Relaxed surfaces of ZnCd2Mg4Li14Si7Te28 (I-4)

Miller indices refer to the conventional cell with roughly a = 6.4 Å, c = 83.3 Å. A slab's termination, or an adsorbate's site, needn't be the most stable one. Unless it was free, the lattice is the bulk crystal's, which may come from another functional.

A (107) slab (4 Cd, 28 Li, 8 Mg, 14 Si, 56 Te and 2 Zn atoms), relaxed in r2SCAN with the first 42 atoms held:
112
Lattice="6.4289 0 0 -3.2144 47.3324 0 0 0 24.9684" pbc="T T F"
Te 1.711 5.827 10.612
Te 4.913 12.663 10.649
Te 1.722 19.426 10.666
Te -1.496 26.208 10.672
Te 1.696 33.049 10.7
Te -1.477 39.808 10.742
Te 1.772 46.347 10.666
Mg 3.214 3.637 11.452
Cd 0 10.415 11.461
Mg 3.214 17.217 11.482
Mg 0 24.003 11.496
Cd 3.214 30.805 11.517
Mg 0 37.583 11.526
Zn 3.214 44.276 11.489
Te 1.467 1.541 11.998
Te 4.643 8.299 12.043
Te 1.442 15.144 12.062
Te 4.66 21.925 12.069
Te 1.432 28.684 12.094
Te -1.78 35.525 12.122
Te 1.506 42.332 12.077
Li 0 46.788 12.846
Li 0 6.233 12.855
Li 3.214 13.075 12.898
Li 0 19.846 12.903
Li 3.214 26.617 12.908
Li 0 33.459 12.951
Li 3.214 40.237 12.96
Te 4.718 4.135 13.744
Te -1.772 44.723 13.672
Te 1.516 10.968 13.786
Te 4.707 17.745 13.778
Te 1.496 24.523 13.791
Te -1.696 31.351 13.842
Te 1.477 38.146 13.817
Li 0 2.056 14.251
Li 3.214 8.892 14.292
Li 0 15.696 14.314
Li 3.214 22.468 14.32
Li 0 29.272 14.342
Li 0 42.748 14.317
Li 3.214 36.108 14.383
Te 1.097 0.376 7.81
Te 4.34 7.135 7.843
Li 3.019 2.149 7.943
Te 1.096 13.931 7.868
Te 4.324 20.727 7.88
Te 1.129 27.532 7.897
Te -2.112 34.335 7.93
Te 1.15 41.311 7.943
Li 3.039 15.676 8.015
Li -0.199 22.51 8.049
Li -0.153 36.07 8.079
Li -0.426 9.1 8.286
Li 2.751 29.524 8.378
Li 2.33 43.532 8.847
Li -0.267 5.445 8.873
Li 2.957 25.847 8.926
Li 2.891 12.262 8.969
Li -0.289 19.054 8.96
Li -0.341 32.651 9.039
Li 2.934 39.581 8.998
Li -0.404 46.128 9.13
Te 5.035 3.006 9.405
Te 1.868 9.788 9.369
Te 5.047 16.609 9.432
Te 1.842 23.4 9.448
Te -1.35 30.171 9.423
Te 1.855 37.039 9.483
Te -1.496 43.719 9.526
Si 0.041 0.976 9.996
Si 3.244 7.736 10.011
Si 0.032 14.57 10.048
Si 3.247 21.351 10.058
Si 0.029 28.119 10.064
Si 3.237 34.973 10.101
Si 0.003 41.734 10.104
Te 1.806 6.655 14.928
Te 5 13.476 14.993
Te 1.779 20.254 15.005
Te -1.41 27.036 14.985
Te 1.792 33.868 15.041
Te 1.763 47.2 14.953
Te -1.488 40.623 15.095
Si 3.181 4.644 15.73
Si 3.185 45.201 15.716
Si -0.028 11.472 15.767
Si 3.189 18.255 15.779
Si -0.031 25.025 15.785
Si 3.187 31.86 15.819
Si -0.026 38.64 15.825
Te 1.603 2.801 16.348
Te 4.817 9.627 16.386
Te 1.629 16.389 16.39
Te 4.834 23.171 16.41
Te 1.6 30.017 16.438
Te 1.656 43.326 16.396
Cd -0.415 7.118 16.534
Te -1.56 36.778 16.493
Zn 2.802 40.999 16.499
Mg 2.825 0.357 16.571
Mg 2.834 13.935 16.612
Mg -0.385 20.713 16.625
Cd 2.798 27.509 16.588
Mg -0.369 34.311 16.668
Te 4.5 5.168 17.745
Te 1.405 39.243 17.746
Te -1.876 45.723 17.695
Te 1.312 12.001 17.764
Te 4.508 18.797 17.787
Te 1.29 25.553 17.797
Te -1.906 32.389 17.819

A (107) slab (4 Cd, 28 Li, 8 Mg, 14 Si, 56 Te and 2 Zn atoms), relaxed in r2SCAN with the first 37 atoms held:
112
Lattice="6.4289 0 0 -3.2144 47.3324 0 0 0 25.754" pbc="T T F"
Mg 3.214 4.992 11.43
Mg 0 11.779 11.444
Zn 3.214 32.052 11.437
Mg 0 38.745 11.4
Cd 3.214 45.523 11.409
Cd 3.214 18.58 11.465
Mg 0 25.358 11.474
Te -1.748 36.649 11.946
Te 1.442 2.919 12.01
Te 4.66 9.701 12.017
Te 1.432 16.46 12.042
Te 1.506 30.107 12.025
Te 1.429 43.406 11.991
Te 4.649 23.3 12.07
Li 3.214 0.85 12.846
Li 0 34.563 12.794
Li 3.214 41.341 12.803
Li 0 7.621 12.851
Li 3.214 14.392 12.856
Li 0 21.234 12.899
Li 3.214 28.012 12.908
Te -1.772 32.498 13.62
Te 4.707 5.52 13.726
Te 1.496 12.298 13.739
Te 1.503 39.243 13.692
Te -1.699 46.076 13.734
Te 4.733 19.126 13.79
Te 1.477 25.922 13.765
Li 3.214 37.164 14.199
Li 0 44 14.24
Li 0 3.471 14.262
Li 3.214 10.243 14.268
Li 0 17.047 14.29
Li 3.214 23.883 14.331
Li 0 30.524 14.265
Te 1.748 34.997 15.003
Te -1.429 41.794 14.975
Te 4.337 8.478 7.844
Te 1.151 15.355 7.842
Te 1.254 1.734 7.919
Li 0.089 9.91 7.95
Te 4.401 22.325 7.942
Te -1.981 35.515 7.887
Te 1.296 42.373 7.941
Te 0.991 28.615 8.014
Li 2.992 17.207 8.061
Li -0.394 24.492 8.146
Li -0.233 46.929 8.589
Li -0.314 6.617 8.821
Li 2.979 13.581 8.791
Li -0.174 33.792 8.836
Li 2.961 40.407 8.825
Li -0.291 20.561 8.948
Li 3.461 29.096 8.866
Te 4.932 4.264 9.323
Te -1.576 44.726 9.274
Te 1.857 11.184 9.418
Te 5.11 18.021 9.415
Te 1.695 38.002 9.356
Te 1.916 24.987 9.502
Te -1.537 31.386 9.5
Li 3.052 2.364 9.732
Si 3.23 36.097 9.893
Si -0.002 42.866 9.933
Si -0.004 2.297 9.951
Si 3.254 9.111 10.001
Si 0.033 15.929 9.997
Si 3.16 22.855 10.037
Si -0.023 29.426 10.085
Te 4.829 0.415 10.589
Te 1.677 7.222 10.587
Te 4.922 14.02 10.592
Te 1.709 20.856 10.686
Te 1.772 34.118 10.736
Te -1.507 40.927 10.68
Te -1.584 27.531 10.807
Te 5.001 1.308 14.944
Te 1.784 8.043 14.948
Te 5.027 14.813 14.92
Te 1.834 21.687 15.128
Te -1.515 28.456 15.234
Si 3.155 32.987 15.593
Si 3.195 6.039 15.721
Si -0.038 12.776 15.722
Si -0.073 26.356 15.738
Si 0.053 39.826 15.7
Si 3.237 46.683 15.698
Si 3.18 19.529 15.795
Li 3.187 39.772 15.792
Mg -0.578 21.687 16.323
Te 1.611 4.207 16.368
Te 4.825 10.948 16.377
Te 1.576 17.731 16.391
Te 1.701 30.998 16.404
Te 1.516 44.96 16.423
Mg -0.386 8.47 16.548
Cd 2.816 15.178 16.515
Te -1.471 24.353 16.494
Zn 2.685 28.582 16.464
Mg -0.463 35.366 16.494
Te -1.459 37.913 16.466
Mg 2.847 1.778 16.569
Cd 2.81 42.614 16.596
Li -1.021 30.988 16.922
Li 2.197 24.278 16.97
Te 4.491 6.604 17.745
Te -1.979 33.442 17.71
Te 1.404 40.412 17.716
Te -1.892 47.183 17.737
Te 1.232 13.347 17.768
Te 1.336 26.852 17.783
Te 4.422 20.074 17.868

A (1 1 14) slab (6 Cd, 42 Li, 12 Mg, 21 Si, 84 Te and 3 Zn atoms), relaxed in r2SCAN with the first 84 atoms held:
168
Lattice="9.0918 0 0 0 52.4085 0 0 0 25.1993" pbc="T T F"
Te 6.812 20.049 10.659
Te 6.756 27.548 10.671
Te 6.781 35.105 10.716
Te 6.786 42.608 10.729
Te 6.76 50.098 10.74
Te 6.771 5.246 10.785
Te 6.864 12.744 10.802
Te 4.357 16.311 10.847
Te 0.189 16.256 10.919
Te 0.195 23.814 10.856
Te 4.35 23.756 10.933
Te 0.189 31.374 10.898
Te 0.195 38.852 10.925
Te 0.196 46.359 10.933
Te 0.189 1.518 10.963
Te 0.192 8.985 11.018
Te 4.354 8.976 11.03
Te 2.28 19.816 10.963
Te 2.336 27.318 10.972
Te 4.357 31.302 10.992
Te 2.311 34.867 11.027
Te 4.35 38.812 10.977
Te 2.306 42.37 11.04
Te 4.35 46.312 10.993
Te 2.332 49.869 11.04
Te 4.357 1.441 11.064
Te 2.321 5.009 11.096
Te 2.228 12.515 11.102
Li 6.819 17.415 11.748
Li 4.546 21.144 11.737
Zn 0 13.766 11.821
Li 4.546 13.766 11.821
Si 2.273 17.419 11.751
Mg 0 21.191 11.773
Si 2.273 24.924 11.765
Li 6.819 24.916 11.759
Cd 0 28.693 11.785
Li 4.546 28.698 11.788
Si 2.273 32.467 11.808
Li 6.819 32.475 11.814
Mg 0 36.216 11.812
Li 4.546 36.223 11.817
Si 2.273 39.971 11.821
Li 6.819 39.971 11.821
Mg 0 43.725 11.829
Li 4.546 43.719 11.824
Si 2.273 47.474 11.834
Li 6.819 47.466 11.827
Si 2.273 2.609 11.876
Li 6.819 2.616 11.882
Mg 0 6.341 11.868
Li 4.546 6.389 11.904
Si 2.273 10.114 11.89
Li 6.819 10.118 11.893
Cd 0 51.248 11.857
Li 4.546 51.243 11.853
Te 2.266 17.289 14.271
Te 2.21 24.788 14.283
Te 2.235 32.344 14.329
Te 2.24 39.848 14.341
Te 2.225 2.486 14.397
Te 2.318 9.984 14.414
Te 2.214 47.338 14.352
Te 4.734 13.496 14.531
Te 8.903 13.55 14.459
Te 8.896 20.996 14.545
Te 4.741 21.054 14.468
Te 4.735 28.614 14.51
Te 4.741 36.092 14.537
Te 4.742 43.599 14.545
Te 4.737 6.225 14.63
Te 8.9 6.216 14.642
Te 6.826 17.056 14.575
Te 6.882 24.558 14.584
Te 8.903 28.542 14.604
Te 6.857 32.107 14.639
Te 8.896 36.052 14.589
Te 8.896 43.552 14.605
Te 4.735 51.166 14.575
Te 6.867 2.249 14.708
Te 6.774 9.755 14.714
Te 6.851 39.61 14.652
Te 6.878 47.109 14.652
Te 8.903 51.089 14.676
Te 5.067 19.244 6.998
Te 8.869 26.79 7.046
Te 0.028 19.304 7.079
Te 4.772 26.766 7.111
Te 8.841 34.304 7.084
Te 4.749 34.378 7.146
Te 8.834 41.816 7.096
Te 8.83 49.319 7.106
Te 8.858 4.425 7.157
Te 4.762 4.516 7.205
Te 5 12.001 7.183
Te 6.894 30.171 7.229
Te 4.737 41.87 7.166
Te 4.731 49.371 7.179
Te 6.901 0.321 7.301
Te 0.058 11.854 7.273
Te 7.458 15.264 7.266
Te 6.972 22.67 7.266
Te 6.875 37.736 7.297
Te 6.874 45.246 7.316
Te 6.916 7.858 7.363
Zn 5.467 16.79 7.533
Si 7.093 20.278 8.123
Si 6.87 27.795 8.135
Si 6.884 5.485 8.247
Si 7.125 12.928 8.228
Li 2.524 19.492 8.228
Li 8.903 24.331 8.178
Li 2.216 27.322 8.22
Li 8.809 31.852 8.223
Si 6.869 35.356 8.18
Si 6.856 42.863 8.189
Si 6.85 50.357 8.204
Li 8.828 1.98 8.291
Li 8.954 9.397 8.327
Li 2.502 12.846 8.338
Li 0.361 16.864 8.269
Li 2.179 34.824 8.28
Li 8.822 39.377 8.259
Li 2.173 42.365 8.285
Li 8.823 46.881 8.272
Li 2.166 49.885 8.29
Li 2.198 4.945 8.351
Te 3.191 15.753 8.391
Mg 5.184 24.398 8.375
Cd 5.129 31.949 8.375
Mg 5.125 39.497 8.417
Mg 5.12 47.001 8.434
Cd 5.135 2.098 8.45
Mg 5.201 9.643 8.488
Zn 4.641 10.998 14.801
Cd 4.625 25.95 14.883
Mg 4.62 3.607 14.98
Li 2.276 7.276 14.983
Li 2.266 14.623 15.007
Mg 4.623 18.454 15.027
Li 2.269 22.134 15.047
Mg 4.626 33.47 15.009
Mg 4.627 40.979 15.033
Cd 4.627 48.504 14.954
Li 2.259 29.686 15.088
Li 2.266 37.18 15.081
Li 2.271 44.679 15.115
Li 2.259 52.238 15.153
Li 9 18.432 15.313
Li 9.02 3.666 15.351
Li 8.983 11.072 15.393
Li 8.985 25.985 15.423
Li 8.992 33.502 15.425
Li 8.991 40.998 15.431
Li 8.984 48.529 15.488
Si 6.855 14.629 15.581
Si 6.818 22.148 15.608
Si 6.833 29.695 15.649
Si 6.826 37.199 15.661
Si 6.822 44.696 15.677
Si 6.833 52.246 15.714
Si 6.811 7.339 15.891
Te 7.005 14.57 17.927
Te 6.82 22.018 17.953
Te 6.867 29.581 17.994
Te 6.844 37.094 18.008
Te 6.843 44.586 18.022
Te 6.859 52.135 18.061

A (114) slab (6 Cd, 42 Li, 12 Mg, 21 Si, 84 Te and 3 Zn atoms), relaxed in r2SCAN with the first 60 atoms held:
168
Lattice="9.0918 0 0 4.5459 42.6231 0 0 0 27.5332" pbc="T T F"
Li 6.819 24.71 11.458
Si 11.365 24.72 11.461
Te 6.857 13.928 11.631
Te 9.287 4.814 11.718
Te 4.35 4.794 11.812
Mg 4.546 15.483 11.77
Li 9.092 15.491 11.772
Te 6.864 38.356 11.918
Si 2.273 6.204 12.071
Li 6.819 6.195 12.069
Te 11.32 38.276 12.287
Te 4.735 29.226 12.38
Li 4.546 39.714 12.408
Zn 9.092 39.714 12.408
Te 6.786 19.844 12.523
Te 8.903 29.199 12.503
Si 6.819 30.601 12.745
Li 11.365 30.61 12.747
Te 2.306 19.761 12.904
Te 4.735 10.709 12.994
Li 4.546 21.314 13.044
Mg 9.092 21.322 13.045
Te 6.812 1.32 13.135
Te 8.903 10.684 13.11
Li 2.273 12.095 13.357
Si 6.819 12.085 13.355
Te 2.28 1.238 13.509
Li 4.546 2.768 13.647
Mg 9.092 2.827 13.66
Te 4.354 35.04 13.721
Te 9.283 35.043 13.707
Te 11.305 25.664 13.8
Li 6.819 36.44 14.02
Si 11.365 36.435 14.018
Te 6.878 25.583 14.169
Te 9.287 16.525 14.291
Cd 4.546 27.178 14.324
Li 9.092 27.173 14.323
Te 2.21 7.148 14.41
Te 4.35 16.511 14.355
Si 2.273 17.918 14.628
Li 6.819 17.918 14.628
Te 6.882 7.068 14.78
Cd 4.546 8.657 14.933
Li 9.092 8.663 14.934
Te 8.903 40.637 14.89
Te 4.734 40.617 14.978
Te 6.771 31.558 15.08
Si 6.819 42.024 15.239
Li 11.365 42.018 15.237
Te 11.413 31.475 15.462
Te 8.896 22.342 15.633
Te 4.742 22.358 15.559
Mg 9.092 33.009 15.597
Li 4.546 33.067 15.61
Te 6.781 13.042 15.69
Li 11.365 23.74 15.9
Si 6.819 23.75 15.902
Te 2.311 12.959 16.073
Te 4.741 3.844 16.159
Te 8.806 5.743 7.127
Te 4.768 5.707 7.265
Te 2.195 15.159 7.286
Te 10.775 38.624 7.581
Te 4.409 29.894 7.83
Te 6.231 39.324 7.78
Li 4.807 14.756 7.869
Te 9.431 29.888 7.91
Te 11.188 20.405 7.963
Si 6.836 6.621 8.122
Li 8.754 40.621 8.154
Te 4.431 12.001 8.331
Te 2.168 2.57 8.369
Te 9.466 11.679 8.382
Te 6.771 20.622 8.413
Li 2.145 5.677 8.487
Mg 2.269 17.699 8.494
Li 9.137 22.138 8.574
Si 11.495 30.815 8.729
Te 9.105 36.646 8.658
Zn 12.901 39.759 8.813
Te 6.736 2.048 8.947
Si 2.309 13.218 8.946
Li 6.888 30.468 8.988
Li 8.979 3.648 9.144
Mg 4.248 21.494 9.143
Te 5.151 35.787 9.054
Mg 4.457 3.617 9.221
Te 6.735 26.351 9.214
Li 6.99 12.428 9.373
Si 6.82 37.617 9.504
Te 4.899 17.242 9.642
Te 11.415 26.438 9.698
Te 8.792 17.287 9.765
Li 4.687 27.848 9.922
Li 11.748 36.954 9.878
Te 6.768 8.23 10.019
Cd 8.902 27.714 10.007
Si 6.863 18.835 10.153
Te 2.36 7.957 10.272
Li 4.473 9.85 10.258
Cd 9.225 9.69 10.405
Li 10.092 19.71 10.399
Li 2.203 0.854 10.473
Te 13.328 41.641 10.473
Te 11.453 32.523 10.557
Te 9.104 41.663 10.629
Si 6.679 0.407 10.786
Te 6.917 32.384 10.974
Te 9.3 23.258 11.102
Mg 4.691 33.998 11.146
Te 4.358 23.291 11.221
Te 2.231 14.033 11.342
Li 9.197 33.823 11.268
Mg 9.118 14.455 16.201
Te 8.815 3.647 16.325
Li 4.527 14.501 16.289
Te 11.446 37.434 16.314
Si 6.846 5.211 16.479
Li 2.241 5.209 16.599
Te 6.869 37.253 16.691
Zn 4.698 38.643 16.736
Te 9.166 28.316 16.814
Li 9.106 38.746 16.881
Te 2.259 18.772 17.004
Te 4.18 28.015 17.023
Si 11.326 29.608 17.15
Li 6.648 29.646 17.317
Mg 4.747 1.409 17.415
Te 6.903 18.718 17.432
Mg 4.568 20.25 17.408
Te 9.217 9.913 17.489
Li 9.156 20.316 17.539
Te 2.23 0.374 17.557
Te 4.276 9.724 17.607
Li 6.679 11.101 17.656
Te 7.161 0.238 18.025
Si 2.261 11.294 17.984
Cd 9.268 25.856 18.064
Te 4.669 34.224 18.124
Li 11.264 35.333 18.14
Te 6.703 24.82 18.186
Te 8.839 34.059 18.175
Li 2.295 16.325 18.442
Si 6.758 16.419 18.44
Cd 9.438 7.483 18.694
Te 11.709 24.689 18.699
Li 6.793 40.486 18.658
Te 6.857 6.093 18.844
Si 6.805 35.661 18.821
Li 4.288 7.341 18.946
Te 8.832 15.176 18.933
Li 9.072 4.364 18.991
Te 4.772 15.174 19.038
Si 11.316 40.619 18.96
Te 4.257 39.314 19.349
Te 2.245 5.7 19.382
Mg 4.705 31.859 19.381
Te 11.335 30.432 19.537
Li 8.764 31.711 19.528
Si 11.325 22.449 19.629
Li 6.825 22.538 19.627
Te 9.291 39.518 19.609
Li 4.479 28.717 19.708
Te 2.302 12.463 20.082
Te 4.287 21.193 20.094
Te 6.653 30.173 20.057
Te 9.306 21.302 20.224

A (101) slab (4 Cd, 28 Li, 8 Mg, 14 Si, 56 Te and 2 Zn atoms), relaxed in r2SCAN with the first 57 atoms held:
112
Lattice="6.4289 0 0 -3.2144 41.766 0 0 0 29.3959" pbc="T T F"
Si 3.214 8.805 11.468
Cd 0 11.803 11.7
Te -1.696 31.406 11.78
Li 3.214 14.818 11.933
Te 1.78 34.258 11.926
Te -1.477 37.379 11.921
Te 1.506 40.228 12.116
Li 0 17.788 12.162
Si 3.214 20.759 12.391
Te 1.442 1.295 12.602
Mg 0 23.739 12.621
Te 1.711 7.266 12.789
Li 3.214 26.701 12.85
Te 4.962 4.14 12.851
Te 4.643 10.106 13.091
Li 0 29.709 13.082
Si 3.214 32.713 13.314
Mg 0 35.665 13.542
Te 1.516 13.253 13.6
Te 1.722 19.22 13.723
Te 4.987 16.104 13.756
Li 3.214 38.672 13.774
Te 4.66 22.073 13.989
Li 0 41.519 13.994
Si 0 2.604 14.214
Mg 3.214 5.606 14.445
Te 1.496 25.146 14.508
Te 1.696 31.186 14.629
Li 0 8.549 14.673
Te -1.432 27.998 14.654
Li 3.214 11.562 14.905
Te -1.78 34.027 14.923
Si 0 14.559 15.137
Mg 3.214 17.532 15.366
Te 1.477 37.11 15.406
Te 4.987 1.063 15.605
Li 0 20.512 15.596
Te -1.506 39.956 15.651
Te 1.467 3.913 15.796
Li 3.214 23.483 15.825
Si 0 26.464 16.056
Te 4.718 6.992 16.337
Cd 3.214 29.468 16.287
Te 1.786 9.845 16.474
Te 4.913 13.032 16.455
Li 0 32.475 16.52
Te 1.442 15.873 16.738
Li 3.214 35.478 16.751
Si 0 38.419 16.978
Te 4.707 18.947 17.249
Zn 3.214 41.271 17.199
Li 3.214 2.351 17.418
Te 1.768 21.808 17.424
Te -1.496 24.924 17.383
Li 0 5.299 17.646
Te 1.432 27.764 17.676
Si 3.214 8.31 17.878
Te 1.506 13.837 7.181
Te -1.068 16.965 7.46
Te 1.551 25.643 7.986
Te -1.001 28.633 8.12
Mg 3.3 15.53 8.369
Li 3.071 12.114 8.676
Si 0.132 15.226 8.758
Te 1.314 37.497 8.802
Te -1.25 40.53 9.181
Si 0.198 26.926 9.498
Li 3.177 24.235 9.556
Te 4.406 7.527 9.774
Te 4.948 13.652 10.036
Li 0.628 19.844 10.025
Te 1.696 10.29 10.099
Cd 3.735 29.199 10.106
Te 1.62 16.554 10.346
Li 3.096 36.235 10.323
Si 0.079 38.795 10.407
Te 4.451 19.293 10.789
Te 1.758 22.265 10.977
Te -1.389 25.563 11.027
Li 0.967 31.709 11.098
Zn -2.747 41.059 11.114
Li -0.217 6.242 11.211
Te 1.459 28.348 11.324
Li 4.069 1.671 11.762
Cd -0.373 10.845 17.816
Li 3.78 15.137 17.85
Li 2.294 25.176 18.067
Te -1.793 31.071 18.172
Te 1.757 33.844 18.305
Li 0.326 17.768 18.434
Te -1.392 36.893 18.482
Mg -0.544 22.572 18.58
Te 1.511 39.656 18.572
Te 1.309 0.95 19.034
Si 3.159 20.139 18.973
Li 2.292 36.98 19.113
Te 4.915 3.769 19.208
Te 1.747 6.787 19.321
Li 0.023 29.517 19.418
Mg -0.616 34.356 19.452
Te 4.491 9.521 19.661
Li 5.399 6.786 19.897
Si 3.021 32.171 19.891
Mg 2.532 4.263 20.331
Te 2.023 18.435 20.281
Li -0.025 41.237 20.299
Te 4.395 21.611 20.547
Si 6.168 2.075 20.79
Te 1.727 30.571 21.14
Te -2.187 33.664 21.466
Te 4.809 0.568 22.076
Te 0.99 3.556 22.352
